Relaxed structures from a DFT study of B on C's site next to P on Si's site in SiC (P63mc)

They can include metastable forms and reference structures, such as a clean host or a free molecule. Learned potentials proposed many of the starting structures, and made any amorphous part.

A periodic cell (BC199PSi199, charge +1, net moment 1 μB), relaxed in DD-r2SCAN (15.1% exact exchange):
400
Lattice="15.3472 0 0 -7.6736 13.291 0 0 0 20.0951" pbc="T T T"
Si -0.001 0 0
Si 3.068 -0.001 0
Si 6.138 -0.001 -0.001
Si 9.208 0 -0.001
Si 12.278 0 0
Si -1.534 2.659 0.001
Si 1.534 2.658 0
Si 4.602 2.658 -0.001
Si 7.673 2.658 -0.001
Si 10.744 2.659 -0.001
Si -3.068 5.318 0.001
Si 0 5.317 0
Si 3.068 5.317 0
Si 6.138 5.317 -0.001
Si 9.209 5.317 -0.001
Si -4.604 7.975 0.001
Si -1.534 7.975 0
Si 1.535 7.975 0
Si 4.604 7.975 0
Si 7.673 7.975 0
Si -6.139 10.633 0
Si -3.07 10.632 0
Si 0 10.632 0
Si 3.069 10.633 0
Si 6.139 10.633 0
C -0.001 0 1.884
C 3.068 0 1.884
C 6.138 -0.001 1.882
C 9.208 -0.001 1.882
C 12.278 0 1.883
C -1.535 2.658 1.884
C 1.534 2.658 1.884
C 4.603 2.658 1.882
C 7.673 2.658 1.882
C 10.743 2.659 1.882
C -3.069 5.317 1.884
C 0 5.317 1.884
C 3.069 5.317 1.884
C 6.138 5.317 1.882
C 9.209 5.317 1.882
C -4.604 7.975 1.884
C -1.535 7.975 1.884
C 1.535 7.975 1.884
C 4.604 7.975 1.884
C 7.673 7.975 1.883
C -6.139 10.633 1.884
C -3.07 10.633 1.884
C 0 10.633 1.884
C 3.069 10.633 1.883
C 6.138 10.633 1.884
Si 0 1.772 2.511
Si 3.068 1.772 2.51
Si 6.137 1.771 2.506
Si 9.209 1.772 2.506
Si 12.278 1.772 2.51
Si -1.534 4.431 2.511
Si 1.534 4.43 2.511
Si 4.603 4.431 2.509
Si 7.673 4.432 2.506
Si 10.744 4.431 2.509
Si -3.069 7.089 2.511
Si 0 7.089 2.511
Si 3.069 7.089 2.511
Si 6.138 7.089 2.509
Si 9.208 7.09 2.51
Si -4.605 9.747 2.511
Si -1.535 9.747 2.511
Si 1.535 9.747 2.511
Si 4.604 9.747 2.511
Si 7.673 9.747 2.511
Si -6.14 12.405 2.511
Si -3.071 12.404 2.51
Si -0.001 12.404 2.509
Si 3.07 12.405 2.509
Si 6.139 12.405 2.511
C -0.001 1.772 4.403
C 3.068 1.771 4.401
C 6.137 1.771 4.396
C 9.209 1.772 4.396
C 12.278 1.772 4.401
C -1.534 4.431 4.402
C 1.534 4.43 4.402
C 4.604 4.43 4.4
C 7.673 4.432 4.396
C 10.743 4.431 4.4
C -3.069 7.089 4.402
C 0 7.089 4.402
C 3.069 7.089 4.402
C 6.138 7.089 4.401
C 9.208 7.09 4.401
C -4.605 9.747 4.403
C -1.535 9.747 4.402
C 1.535 9.747 4.402
C 4.604 9.747 4.403
C 7.673 9.747 4.402
C -6.14 12.405 4.402
C -3.071 12.404 4.401
C -0.001 12.405 4.4
C 3.07 12.405 4.401
C 6.138 12.405 4.402
Si -0.001 0 5.021
Si 3.068 -0.001 5.02
Si 9.209 -0.001 5.014
Si 12.278 0 5.02
Si -1.534 2.659 5.021
Si 1.534 2.658 5.02
Si 4.602 2.657 5.013
Si 7.673 2.658 5.001
Si 10.745 2.658 5.014
Si -3.068 5.317 5.019
Si 0 5.317 5.021
Si 3.068 5.317 5.019
Si 6.138 5.318 5.014
Si 9.209 5.318 5.014
Si -4.604 7.975 5.021
Si -1.534 7.975 5.021
Si 1.534 7.975 5.021
Si 4.603 7.975 5.021
Si 7.673 7.975 5.02
Si -6.14 10.633 5.021
Si -3.07 10.632 5.02
Si 0 10.632 5.019
Si 3.069 10.632 5.021
Si 6.138 10.633 5.021
Si -1.537 13.29 5.014
C -0.001 0 6.907
C 3.068 0 6.906
C 6.136 0 6.902
C 9.208 0.001 6.903
C 12.277 0.001 6.907
C -1.536 2.659 6.907
C 1.535 2.658 6.907
C 4.602 2.657 6.902
C 7.673 2.658 6.888
C 10.743 2.658 6.903
C -3.069 5.317 6.905
C 0.001 5.317 6.906
C 3.07 5.316 6.905
C 6.14 5.316 6.903
C 9.208 5.317 6.903
C -4.604 7.974 6.907
C -1.534 7.975 6.906
C 1.535 7.975 6.907
C 4.604 7.974 6.908
C 7.673 7.974 6.907
C -6.14 10.632 6.907
C -3.07 10.633 6.907
C 0 10.634 6.905
C 3.068 10.634 6.908
C 6.138 10.633 6.907
Si 1.533 0.886 7.534
Si 4.6 0.884 7.53
Si 7.671 0.887 7.499
Si 10.744 0.886 7.529
Si 13.812 0.887 7.533
Si 0 3.546 7.533
Si 3.068 3.545 7.53
Si 6.138 3.542 7.499
Si 9.207 3.544 7.501
Si 12.278 3.547 7.53
Si -1.533 6.204 7.533
Si 1.535 6.203 7.533
Si 4.603 6.201 7.53
Si 7.674 6.204 7.528
Si 10.745 6.202 7.53
Si -3.068 8.86 7.533
Si 0 8.861 7.533
Si 3.069 8.861 7.533
Si 6.139 8.861 7.533
Si 9.209 8.861 7.533
Si -4.605 11.518 7.534
Si -1.535 11.518 7.53
Si 1.533 11.519 7.53
Si 4.604 11.519 7.533
Si 7.673 11.519 7.534
C 1.533 0.886 9.425
C 4.6 0.884 9.424
C 7.669 0.932 9.408
C 10.743 0.888 9.424
C 13.811 0.888 9.425
C -0.001 3.546 9.424
C 3.08 3.544 9.422
C 6.177 3.518 9.408
C 9.164 3.519 9.409
C 12.265 3.546 9.423
C -1.534 6.203 9.424
C 1.538 6.203 9.425
C 4.612 6.189 9.424
C 7.675 6.202 9.424
C 10.738 6.191 9.423
C -3.068 8.86 9.424
C 0.001 8.864 9.425
C 3.07 8.861 9.425
C 6.139 8.859 9.425
C 9.209 8.859 9.425
C -4.605 11.518 9.425
C -1.53 11.529 9.422
C 1.527 11.533 9.424
C 4.603 11.52 9.425
C 7.672 11.519 9.426
Si 9.216 0.01 10.047
Si 12.281 -0.001 10.046
Si 15.345 0 10.047
Si 10.745 2.649 10.05
Si -1.536 2.659 10.045
Si 1.534 2.657 10.046
P 7.67 2.657 9.989
Si -3.067 5.318 10.047
Si 0.002 5.318 10.046
Si 3.071 5.315 10.048
Si 6.152 5.318 10.046
Si 9.201 5.323 10.049
Si -4.604 7.974 10.045
Si -1.533 7.976 10.046
Si 1.535 7.975 10.047
Si 4.607 7.972 10.043
Si 7.674 7.979 10.046
Si -3.071 10.633 10.046
Si -0.001 10.635 10.048
Si 3.069 10.637 10.043
Si 6.139 10.633 10.046
Si 9.207 10.632 10.047
Si -4.612 13.287 10.048
Si 6.122 0.002 10.054
Si 4.597 2.643 10.054
B 7.638 2.636 11.848
C 9.199 0.007 11.928
C 12.277 0.004 11.931
C 15.343 -0.001 11.931
C -1.529 2.662 11.929
C 1.524 2.659 11.929
C 4.564 2.653 11.931
C 10.772 2.669 11.931
C -3.059 5.323 11.93
C 0.004 5.319 11.93
C 3.072 5.315 11.931
C 6.14 5.305 11.928
C 9.231 5.335 11.931
C -4.598 7.978 11.929
C -1.531 7.977 11.93
C 1.537 7.976 11.931
C 4.604 7.971 11.928
C 7.676 7.973 11.931
C -3.075 10.624 11.929
C 0 10.636 11.931
C 3.066 10.635 11.928
C 6.137 10.632 11.93
C 9.206 10.63 11.931
C -4.614 13.286 11.932
C -1.56 13.26 11.931
Si 6.077 1.738 12.576
Si -0.002 1.771 12.561
Si 3.045 1.766 12.563
Si 9.283 1.776 12.6
Si 12.3 1.774 12.565
Si -1.527 4.434 12.562
Si 1.534 4.43 12.561
Si 4.598 4.421 12.567
Si 10.764 4.442 12.568
Si 7.713 4.494 12.601
Si -3.063 7.094 12.562
Si 0.002 7.09 12.561
Si 3.068 7.087 12.562
Si 6.144 7.097 12.567
Si 9.221 7.107 12.565
Si -4.606 9.746 12.561
Si -1.536 9.747 12.561
Si 1.532 9.747 12.562
Si 4.607 9.749 12.563
Si 7.673 9.749 12.562
Si -6.146 12.401 12.562
Si -3.087 12.388 12.563
Si -0.011 12.406 12.567
Si 3.079 12.406 12.567
Si 6.14 12.404 12.562
C -0.002 1.772 14.45
C 0.001 7.09 14.45
C -4.606 9.746 14.45
C 4.603 9.747 14.449
C 7.672 9.745 14.45
C 6.137 12.405 14.45
C 3.063 1.77 14.451
C 6.126 1.765 14.465
C 9.22 1.775 14.465
C 12.28 1.774 14.452
C -1.532 4.432 14.45
C 1.535 4.43 14.45
C 4.605 4.427 14.452
C 7.681 4.44 14.465
C 10.748 4.434 14.454
C -3.067 7.091 14.45
C 3.069 7.088 14.45
C 6.14 7.087 14.45
C 9.211 7.09 14.451
C -1.535 9.748 14.45
C 1.534 9.748 14.45
C -6.143 12.403 14.45
C -3.075 12.401 14.451
C -0.003 12.408 14.452
C 3.069 12.407 14.45
Si 12.279 0.001 15.076
Si 15.346 0 15.074
Si -1.531 2.661 15.075
Si 1.532 2.658 15.075
Si 4.596 2.654 15.081
Si 7.665 2.653 15.073
Si 10.753 2.665 15.086
Si -3.063 5.321 15.076
Si 0.002 5.318 15.073
Si 3.068 5.316 15.074
Si 6.133 5.317 15.08
Si 9.219 5.322 15.086
Si -4.6 7.977 15.075
Si -1.533 7.976 15.073
Si 1.534 7.975 15.073
Si 4.601 7.974 15.074
Si 7.675 7.975 15.076
Si -3.071 10.631 15.075
Si -0.002 10.633 15.074
Si 3.067 10.631 15.074
Si 6.138 10.633 15.074
Si 9.207 10.632 15.074
Si -4.609 13.289 15.074
Si -1.543 13.286 15.08
Si 1.532 13.286 15.08
C -0.001 0 16.956
C 3.067 -0.001 16.956
C 9.208 0 16.958
C 12.277 0.001 16.956
C -1.534 2.659 16.957
C 1.533 2.658 16.957
C 4.6 2.658 16.96
C 7.673 2.658 16.953
C 10.746 2.661 16.962
C -3.067 5.318 16.957
C 0.001 5.317 16.956
C 3.069 5.316 16.956
C 6.138 5.316 16.958
C 9.211 5.318 16.962
C -4.603 7.975 16.957
C -1.534 7.976 16.956
C 1.535 7.975 16.955
C 4.604 7.975 16.955
C 7.674 7.974 16.956
C -6.14 10.632 16.956
C -3.07 10.632 16.957
C 0 10.633 16.956
C 3.069 10.634 16.955
C 6.138 10.633 16.955
C -1.537 13.288 16.96
Si 1.533 0.886 17.586
Si 4.601 0.885 17.587
Si 7.671 0.885 17.586
Si 10.744 0.886 17.587
Si 13.813 0.887 17.586
Si 0 3.545 17.586
Si 3.067 3.545 17.587
Si 6.136 3.543 17.586
Si 9.208 3.544 17.587
Si 12.281 3.547 17.589
Si -1.533 6.204 17.586
Si 1.535 6.203 17.585
Si 4.602 6.203 17.586
Si 7.674 6.203 17.587
Si 10.747 6.204 17.589
Si -3.069 8.861 17.586
Si 0 8.861 17.585
Si 3.069 8.861 17.585
Si 6.139 8.861 17.585
Si 9.209 8.861 17.586
Si -4.605 11.518 17.586
Si -1.536 11.517 17.587
Si 1.534 11.518 17.586
Si 4.604 11.519 17.585
Si 7.673 11.519 17.585
C 1.534 0.886 19.474
C 4.603 0.886 19.475
C 7.673 0.886 19.474
C 10.743 0.886 19.474
C 13.812 0.887 19.474
C 0 3.545 19.475
C 3.068 3.545 19.475
C 6.138 3.544 19.474
C 9.208 3.544 19.474
C 12.279 3.545 19.476
C -1.534 6.203 19.475
C 1.535 6.203 19.474
C 4.603 6.203 19.474
C 7.673 6.203 19.474
C 10.744 6.203 19.476
C -3.069 8.861 19.475
C 0 8.861 19.474
C 3.069 8.861 19.473
C 6.139 8.861 19.474
C 9.208 8.861 19.474
C -4.605 11.518 19.474
C -1.535 11.518 19.475
C 1.534 11.519 19.474
C 4.604 11.519 19.474
C 7.673 11.519 19.474

A periodic cell (BC199PSi199), relaxed in DD-r2SCAN (15.1% exact exchange):
400
Lattice="15.3472 0 0 -7.6736 13.291 0 0 0 20.0951" pbc="T T T"
Si 0 0 -0.001
Si 3.069 0 -0.002
Si 12.277 0 -0.001
Si -1.535 2.659 -0.001
Si 1.534 2.659 -0.001
Si -3.069 5.317 -0.001
Si 0 5.317 -0.001
Si 3.069 5.317 -0.001
Si -4.604 7.975 -0.001
Si -1.535 7.975 -0.001
Si 1.534 7.975 -0.001
Si 4.604 7.975 -0.001
Si 7.673 7.975 -0.001
Si -6.139 10.633 -0.001
Si -3.07 10.633 -0.001
Si 0 10.632 -0.001
Si 3.069 10.633 -0.001
Si 6.139 10.633 -0.001
C 0 0 1.884
C 3.069 0 1.884
C 6.138 0 1.882
C 9.208 0 1.882
C 12.278 0 1.884
C -1.535 2.658 1.884
C 1.534 2.658 1.884
C 4.603 2.659 1.882
C 7.673 2.658 1.882
C 10.743 2.659 1.882
C -3.069 5.317 1.884
C 0 5.317 1.884
C 3.069 5.317 1.884
C 6.138 5.317 1.883
C 9.208 5.317 1.883
C -4.604 7.975 1.884
C -1.535 7.975 1.884
C 1.534 7.975 1.884
C 4.604 7.975 1.884
C 7.673 7.975 1.884
C -6.139 10.633 1.884
C -3.07 10.633 1.884
C 0 10.633 1.884
C 3.069 10.633 1.884
C 6.139 10.633 1.884
Si 0 1.772 2.512
Si 3.069 1.772 2.51
Si 6.138 1.772 2.507
Si 9.209 1.772 2.507
Si 12.278 1.772 2.51
Si -1.535 4.431 2.511
Si 1.534 4.431 2.511
Si 4.604 4.431 2.51
Si 7.673 4.431 2.508
Si 10.743 4.431 2.51
Si -3.07 7.089 2.511
Si 0 7.089 2.511
Si 3.069 7.089 2.511
Si 6.139 7.089 2.511
Si 9.208 7.089 2.511
Si -4.605 9.747 2.512
Si -1.535 9.747 2.511
Si 1.535 9.747 2.511
Si 4.604 9.747 2.512
Si 7.673 9.747 2.512
Si -6.139 12.405 2.512
Si -3.07 12.405 2.51
Si 0 12.405 2.509
Si 3.069 12.405 2.51
Si 6.139 12.405 2.512
C 0 1.772 4.403
C 3.069 1.772 4.402
C 6.138 1.772 4.398
C 9.209 1.772 4.398
C 12.278 1.772 4.402
C -1.535 4.43 4.402
C 1.534 4.43 4.402
C 4.604 4.431 4.401
C 7.673 4.432 4.398
C 10.743 4.431 4.401
C -3.07 7.089 4.402
C 0 7.089 4.402
C 3.069 7.089 4.402
C 6.139 7.089 4.402
C 9.208 7.089 4.402
C -4.604 9.747 4.403
C -1.535 9.747 4.402
C 1.535 9.747 4.402
C 4.604 9.747 4.403
C 7.673 9.747 4.403
C -6.139 12.405 4.403
C -3.07 12.405 4.401
C 0 12.405 4.401
C 3.07 12.405 4.401
C 6.139 12.405 4.403
Si 0 0 5.023
Si 3.069 0 5.022
Si 6.138 0 5.018
Si 9.209 0 5.018
Si 12.278 0 5.022
Si -1.535 2.659 5.023
Si 1.534 2.659 5.023
Si 4.603 2.658 5.019
Si 7.673 2.658 5.009
Si 10.744 2.658 5.019
Si -3.069 5.317 5.022
Si 0 5.317 5.022
Si 3.069 5.317 5.022
Si 6.139 5.317 5.019
Si 9.208 5.317 5.019
Si -4.604 7.975 5.023
Si -1.535 7.975 5.022
Si 1.534 7.975 5.022
Si 4.604 7.975 5.023
Si 7.673 7.975 5.023
Si -6.139 10.633 5.023
Si -3.07 10.633 5.022
Si 0 10.632 5.021
Si 3.069 10.633 5.022
Si 6.139 10.633 5.023
C 0 0 6.908
C 3.07 0 6.907
C 6.139 0.001 6.905
C 9.208 0.001 6.905
C 12.277 0 6.907
C -1.536 2.659 6.908
C 1.535 2.659 6.908
C 4.605 2.658 6.905
C 7.673 2.658 6.892
C 10.742 2.658 6.905
C -3.07 5.317 6.906
C 0 5.317 6.907
C 3.069 5.317 6.906
C 6.139 5.316 6.905
C 9.207 5.316 6.905
C -4.604 7.974 6.908
C -1.535 7.975 6.906
C 1.534 7.975 6.906
C 4.604 7.974 6.908
C 7.673 7.974 6.908
C -6.139 10.633 6.908
C -3.069 10.633 6.907
C 0 10.633 6.905
C 3.069 10.633 6.907
C 6.139 10.633 6.908
Si 1.534 0.886 7.536
Si 4.603 0.886 7.535
Si 7.673 0.89 7.514
Si 10.744 0.886 7.535
Si 13.812 0.886 7.536
Si 0 3.545 7.535
Si 3.07 3.546 7.534
Si 6.142 3.543 7.514
Si 9.205 3.543 7.514
Si 12.277 3.546 7.534
Si -1.535 6.203 7.536
Si 1.534 6.203 7.536
Si 4.603 6.202 7.534
Si 7.673 6.204 7.536
Si 10.743 6.202 7.534
Si -3.069 8.86 7.535
Si 0 8.861 7.535
Si 3.069 8.861 7.535
Si 6.138 8.861 7.536
Si 9.208 8.861 7.536
Si -4.604 11.519 7.536
Si -1.534 11.519 7.534
Si 1.533 11.519 7.534
Si 4.604 11.519 7.536
Si 7.673 11.519 7.537
C 1.535 0.887 9.426
C 4.603 0.886 9.426
C 7.673 0.936 9.416
C 10.744 0.886 9.426
C 13.812 0.887 9.426
C 0 3.545 9.425
C 3.081 3.545 9.424
C 6.182 3.52 9.417
C 9.165 3.52 9.417
C 12.266 3.545 9.424
C -1.536 6.202 9.425
C 1.536 6.202 9.425
C 4.609 6.192 9.424
C 7.673 6.204 9.427
C 10.737 6.192 9.424
C -3.069 8.86 9.424
C 0 8.862 9.425
C 3.069 8.86 9.424
C 6.138 8.86 9.426
C 9.208 8.86 9.426
C -4.604 11.519 9.426
C -1.529 11.529 9.423
C 1.528 11.529 9.423
C 4.603 11.519 9.426
C 7.673 11.519 9.426
Si 0 0 10.049
Si 1.536 2.658 10.049
P 7.673 2.658 10.034
Si 13.81 2.658 10.049
Si 0 5.317 10.048
Si -1.535 7.975 10.048
Si 1.534 7.975 10.048
Si 4.605 7.973 10.049
Si 10.742 7.973 10.049
Si -6.139 10.633 10.049
Si -3.069 10.635 10.048
Si 0 10.634 10.05
Si 3.068 10.635 10.048
Si 6.138 10.633 10.049
Si 6.13 0.005 10.061
Si 9.217 0.005 10.061
Si 4.604 2.648 10.061
Si 10.743 2.648 10.061
Si 3.07 5.316 10.05
Si 6.147 5.322 10.061
Si 9.199 5.322 10.061
Si 12.276 5.316 10.05
Si 7.673 7.978 10.051
Si -4.607 13.29 10.051
Si 4.607 13.29 10.051
C 0 0 11.932
C -1.527 2.659 11.931
C 1.527 2.659 11.931
C 4.573 2.657 11.934
B 7.673 2.658 11.875
C 10.774 2.657 11.934
C -3.068 5.318 11.932
C 0 5.317 11.931
C 3.067 5.318 11.932
C 6.124 5.344 11.934
C 9.222 5.344 11.934
C -4.6 7.981 11.931
C -1.534 7.974 11.931
C 1.534 7.974 11.931
C 4.6 7.981 11.931
C 7.673 7.979 11.933
C -6.139 10.633 11.932
C -3.073 10.626 11.93
C 0 10.631 11.931
C 3.073 10.626 11.93
C 6.139 10.633 11.932
C -4.608 13.289 11.933
C -1.552 13.265 11.934
C 1.551 13.265 11.934
C 4.608 13.289 11.933
Si 0 1.773 12.56
Si 3.056 1.773 12.561
Si 6.109 1.755 12.563
Si 9.238 1.755 12.563
Si 12.291 1.773 12.561
Si -1.534 4.431 12.56
Si 1.533 4.431 12.56
Si 4.604 4.431 12.561
Si 10.743 4.431 12.561
Si 7.673 4.465 12.564
Si -3.069 7.09 12.56
Si 0 7.089 12.56
Si 3.069 7.09 12.56
Si 6.132 7.1 12.561
Si 9.215 7.1 12.561
Si -4.604 9.747 12.56
Si -1.535 9.746 12.56
Si 1.535 9.746 12.56
Si 4.603 9.747 12.56
Si 7.673 9.749 12.561
Si -6.141 12.404 12.561
Si -3.076 12.393 12.561
Si 0 12.405 12.561
Si 3.075 12.394 12.561
Si 6.14 12.404 12.561
C 0 1.772 14.45
C 3.066 1.772 14.451
C 6.129 1.767 14.462
C 9.218 1.767 14.462
C 12.281 1.772 14.451
C -1.535 4.43 14.45
C 1.534 4.43 14.45
C 4.605 4.43 14.452
C 7.673 4.442 14.462
C 10.742 4.43 14.452
C -3.07 7.089 14.45
C 0 7.089 14.45
C 3.069 7.089 14.45
C 6.137 7.092 14.451
C 9.209 7.092 14.451
C -4.604 9.747 14.45
C -1.535 9.747 14.45
C 1.535 9.747 14.45
C 4.604 9.747 14.45
C 7.673 9.748 14.451
C -6.14 12.405 14.45
C -3.072 12.402 14.451
C 0 12.406 14.451
C 3.071 12.402 14.451
C 6.139 12.405 14.45
Si 0 0 15.071
Si 3.069 0 15.071
Si 6.136 0 15.073
Si 9.21 0 15.073
Si 12.278 0 15.071
Si -1.534 2.658 15.072
Si 1.534 2.658 15.072
Si 4.603 2.656 15.073
Si 7.673 2.658 15.057
Si 10.744 2.656 15.073
Si 0 5.316 15.071
Si 3.07 5.316 15.071
Si 6.14 5.319 15.073
Si 9.207 5.319 15.073
Si 12.276 5.316 15.071
Si -4.604 7.976 15.072
Si -1.535 7.975 15.071
Si 1.535 7.975 15.071
Si 4.604 7.975 15.072
Si 7.673 7.975 15.071
Si -6.139 10.633 15.071
Si -3.07 10.632 15.072
Si 0 10.634 15.07
Si 3.07 10.632 15.072
Si 6.139 10.633 15.071
C 0 0 16.956
C 3.069 0 16.956
C 12.278 0 16.956
C -1.534 2.659 16.956
C 1.534 2.659 16.956
C 4.602 2.659 16.958
C 7.673 2.658 16.951
C 10.745 2.659 16.958
C -3.069 5.317 16.956
C 0 5.317 16.956
C 3.069 5.317 16.956
C 6.137 5.318 16.958
C 9.21 5.318 16.958
C -4.604 7.975 16.956
C -1.535 7.975 16.955
C 1.534 7.975 16.955
C 4.603 7.975 16.956
C 7.673 7.975 16.956
C -6.139 10.633 16.956
C -3.07 10.632 16.956
C 0 10.632 16.955
C 3.069 10.632 16.956
C 6.139 10.633 16.956
C -1.535 13.289 16.958
C 1.535 13.289 16.958
Si 1.535 0.886 17.583
Si 4.604 0.886 17.583
Si 7.673 0.887 17.581
Si 10.743 0.886 17.583
Si 13.812 0.886 17.583
Si 0 3.545 17.584
Si 3.069 3.545 17.584
Si 6.139 3.544 17.581
Si 9.207 3.544 17.581
Si 12.278 3.545 17.584
Si -1.535 6.203 17.583
Si 1.534 6.203 17.583
Si 4.603 6.203 17.584
Si 7.673 6.202 17.583
Si 10.743 6.203 17.584
Si -3.07 8.861 17.584
Si 0 8.861 17.583
Si 3.069 8.861 17.584
Si 6.139 8.861 17.583
Si 9.208 8.861 17.583
Si -4.604 11.519 17.583
Si -1.535 11.519 17.584
Si 1.534 11.519 17.584
Si 4.604 11.519 17.583
Si 7.673 11.519 17.583
C 1.534 0.886 19.474
C 4.604 0.886 19.474
C 7.673 0.886 19.473
C 10.743 0.886 19.474
C 13.812 0.886 19.474
C 0 3.545 19.474
C 3.068 3.545 19.475
C 6.139 3.545 19.473
C 9.208 3.544 19.473
C 12.278 3.545 19.475
C -1.535 6.203 19.474
C 1.534 6.203 19.474
C 4.603 6.203 19.475
C 7.673 6.203 19.474
C 10.744 6.203 19.475
C -3.069 8.861 19.474
C 0 8.861 19.474
C 3.069 8.861 19.474
C 6.139 8.861 19.474
C 9.208 8.861 19.474
C -4.604 11.519 19.474
C -1.535 11.518 19.474
C 1.534 11.518 19.474
C 4.604 11.519 19.474
C 7.673 11.519 19.474
Si 6.139 0 20.092
Si 9.208 0 20.092
Si 4.604 2.659 20.092
Si 7.673 2.658 20.092
Si 10.743 2.659 20.092
Si 6.138 5.317 20.093
Si 9.208 5.317 20.093
